Relaxed crystal structures

LiAgO2 (C2/m), relaxed in r2SCAN+rVV10:
{"group": "C2/m", "cell": {"a": 5.723, "b": 2.933, "c": 5.909, "beta": 121.28}, "sites": [["Ag", "2a", 0, 0, 0], ["Li", "2d", 0, 0.5, 0.5], ["O", "4i", 0.3271, 0, 0.7295]]}

LiAgO2 (P21/c), relaxed in r2SCAN+rVV10:
{"group": "P2_1/c", "cell": {"a": 4.735, "b": 3.566, "c": 5.296, "beta": 100.12}, "sites": [["Ag", "2a", 0, 0, 0], ["Li", "2d", 0.5, 0.5, 0], ["O", "4e", 0.2479, 0.3278, 0.2543]]}

LiAgO2 (P4/mbm), relaxed in r2SCAN:
{"group": "P4/mbm", "cell": {"a": 5.512, "c": 2.994}, "sites": [["Ag", "2d", 0, 0.5, 0], ["Li", "2b", 0, 0, 0.5], ["O", "4h", 0.1742, 0.6742, 0.5]]}

LiAgO2 (I4122), relaxed in r2SCAN+rVV10:
{"group": "I4_122", "cell": {"a": 4.154, "c": 10.591}, "sites": [["Ag", "4a", 0, 0, 0], ["Li", "4b", 0, 0, 0.5], ["O", "8f", 0.2563, 0.25, 0.125]]}

LiAuO2 (I4122), relaxed in r2SCAN+rVV10:
{"group": "I4_122", "cell": {"a": 4.182, "c": 10.584}, "sites": [["Au", "4a", 0, 0, 0], ["Li", "4b", 0, 0, 0.5], ["O", "8f", 0.2557, 0.25, 0.125]]}
